Relaxed structures: I41/amd YPO4(100) on P63/mmc GaS(0001)

1 cell of YPO4(100) on 4 of GaS(0001), with [001] along [1-100]; the film is strained by +4.3% and +2.9% in the plane and −1.4% along its normal. The learned potential PET-MAD placed the film on the substrate, for up to three pairs of terminations. DFT then relaxed up to 6 Å on each side of the interface, with the rest of the substrate held and the rest of the film rigid, and the same atoms of each slab alone.

The interface (24 Ga, 48 O, 12 P, 24 S and 12 Y atoms), relaxed in r2SCAN+rVV10:
120
Lattice="0 6.198 0 -7.1568 0 0 0 0 56" pbc="T T F"
S -3.578 2.069 7.212
S 0 2.069 7.212
S -5.368 5.168 7.212
S -1.789 5.168 7.212
Ga -5.368 1.036 8.293
Ga -1.789 1.036 8.293
Ga -3.579 4.135 8.293
Ga 0 4.135 8.293
Ga -5.366 1.032 10.738
Ga -1.787 1.032 10.738
Ga -7.155 4.131 10.738
Ga -3.576 4.131 10.738
S -3.578 2.066 11.815
S 0 2.066 11.815
S -5.368 5.165 11.815
S -1.789 5.165 11.815
S -5.368 1.033 14.966
S -1.789 1.033 14.966
S -3.578 4.132 14.966
S 0 4.132 14.966
Ga -3.578 2.066 16.039
Ga 0 2.066 16.039
Ga -5.368 5.165 16.039
Ga -1.789 5.165 16.039
Ga -3.578 2.066 18.477
Ga 0 2.066 18.477
Ga -5.368 5.165 18.477
Ga -1.789 5.165 18.477
S -5.368 1.033 19.55
S -1.789 1.033 19.55
S -3.578 4.132 19.55
S 0 4.132 19.55
S -3.578 2.066 22.701
S 0 2.066 22.701
S -5.368 5.165 22.701
S -1.789 5.165 22.701
Ga -5.368 1.03 23.756
Ga -1.789 1.027 23.76
Ga -3.577 4.14 23.791
Ga -0.002 4.14 23.791
Ga -5.368 1.053 26.168
Ga -1.789 1.053 26.177
Ga -7.156 4.132 26.254
Ga -3.58 4.132 26.254
S -3.577 2.044 27.246
S -0.003 2.044 27.247
S -5.368 5.208 27.312
S -1.789 5.205 27.327
O -5.368 2.628 29.542
O -1.79 3.026 29.527
O -2.997 0.995 30.621
O -0.583 0.996 30.622
P -1.79 1.992 30.644
O -6.576 4.652 30.643
O -4.161 4.652 30.643
Y -5.368 0.612 30.718
P -5.368 3.657 30.66
Y -1.79 5.03 30.692
O -5.367 2.705 31.915
O -1.791 2.938 31.903
O -1.789 5.691 32.875
O -5.369 6.161 32.88
P -1.789 0.504 34.063
O -3.01 1.459 34.068
O -0.57 1.462 34.066
Y -5.369 2.068 34.079
Y -1.791 3.585 34.072
O -6.589 4.193 34.069
O -4.149 4.196 34.071
P -5.37 5.149 34.068
O -1.785 5.721 35.266
O -5.374 6.134 35.266
O -5.363 2.62 36.271
O -1.797 3.034 36.271
Y -5.369 0.504 37.46
O -3.005 1.076 37.46
O -0.567 1.083 37.46
P -1.789 2.035 37.46
P -5.37 3.621 37.46
O -6.591 4.573 37.46
O -4.153 4.579 37.46
Y -1.791 5.151 37.46
O -5.364 2.622 38.649
O -1.795 3.035 38.649
O -1.784 5.719 39.654
O -5.376 6.133 39.654
P -1.791 0.522 40.843
O -3.013 1.474 40.843
O -0.575 1.48 40.843
Y -5.37 2.052 40.843
Y -1.79 3.603 40.843
O -6.584 4.175 40.843
O -4.146 4.182 40.843
P -5.368 5.134 40.843
O -1.785 5.721 42.032
O -5.374 6.134 42.032
O -5.363 2.62 43.037
O -1.797 3.034 43.037
Y -5.37 0.479 44.234
O -3.011 1.095 44.237
O -0.571 1.097 44.234
P -1.792 2.051 44.237
P -5.368 3.603 44.237
O -6.589 4.557 44.232
O -4.149 4.56 44.236
Y -1.791 5.176 44.235
O -5.369 2.589 45.422
O -1.792 3.066 45.421
O -1.788 5.813 46.408
O -5.371 6.037 46.408
Y -5.369 1.916 47.573
Y -1.791 3.734 47.575
P -1.79 0.556 47.684
O -2.994 1.558 47.693
O -0.586 1.559 47.694
O -6.574 4.094 47.694
O -4.164 4.095 47.692
P -5.369 5.096 47.684
O -1.79 5.715 48.789
O -5.368 6.136 48.788

The strained slab of I41/amd YPO4(100) alone (48 O, 12 P and 12 Y atoms), relaxed in r2SCAN+rVV10:
72
Lattice="0 6.198 0 -7.1568 0 0 0 0 33.6" pbc="T T F"
O -5.369 2.614 7.166
O -1.791 3.048 7.167
O -2.995 1.001 8.255
O -0.586 1.002 8.256
P -1.791 2.004 8.27
P -5.369 3.657 8.27
O -6.573 4.66 8.256
O -4.165 4.661 8.255
Y -5.369 0.639 8.374
Y -1.791 5.022 8.374
O -5.368 2.724 9.548
O -1.792 2.938 9.548
O -1.79 5.693 10.528
O -5.369 6.168 10.528
P -1.789 0.508 11.715
O -3.01 1.462 11.716
O -0.57 1.465 11.715
Y -5.368 2.079 11.722
Y -1.79 3.583 11.722
O -6.589 4.197 11.715
O -4.149 4.2 11.717
P -5.37 5.154 11.715
O -1.785 5.724 12.915
O -5.374 6.137 12.914
O -5.363 2.624 13.919
O -1.797 3.038 13.919
Y -5.369 0.507 15.109
O -3.005 1.079 15.109
O -0.567 1.086 15.108
P -1.789 2.038 15.108
P -5.369 3.624 15.108
O -6.591 4.577 15.108
O -4.153 4.582 15.108
Y -1.791 5.154 15.108
O -5.364 2.625 16.297
O -1.795 3.038 16.297
O -1.784 5.723 17.302
O -5.376 6.137 17.302
P -1.791 0.525 18.491
O -3.012 1.478 18.491
O -0.574 1.483 18.491
Y -5.369 2.055 18.491
Y -1.79 3.606 18.491
O -6.584 4.178 18.491
O -4.146 4.185 18.491
P -5.367 5.138 18.491
O -1.785 5.724 19.68
O -5.374 6.137 19.68
O -5.363 2.624 20.685
O -1.797 3.038 20.685
Y -5.37 0.482 21.882
O -3.011 1.099 21.885
O -0.571 1.101 21.882
P -1.792 2.055 21.885
P -5.368 3.606 21.886
O -6.589 4.56 21.88
O -4.149 4.564 21.884
Y -1.791 5.179 21.883
O -5.369 2.592 23.07
O -1.792 3.07 23.069
O -1.788 5.816 24.056
O -5.371 6.041 24.056
Y -5.369 1.919 25.221
Y -1.791 3.737 25.223
P -1.79 0.56 25.333
O -2.994 1.561 25.341
O -0.585 1.562 25.342
O -6.573 4.097 25.342
O -4.164 4.099 25.341
P -5.369 5.099 25.332
O -1.79 5.718 26.437
O -5.368 6.14 26.436
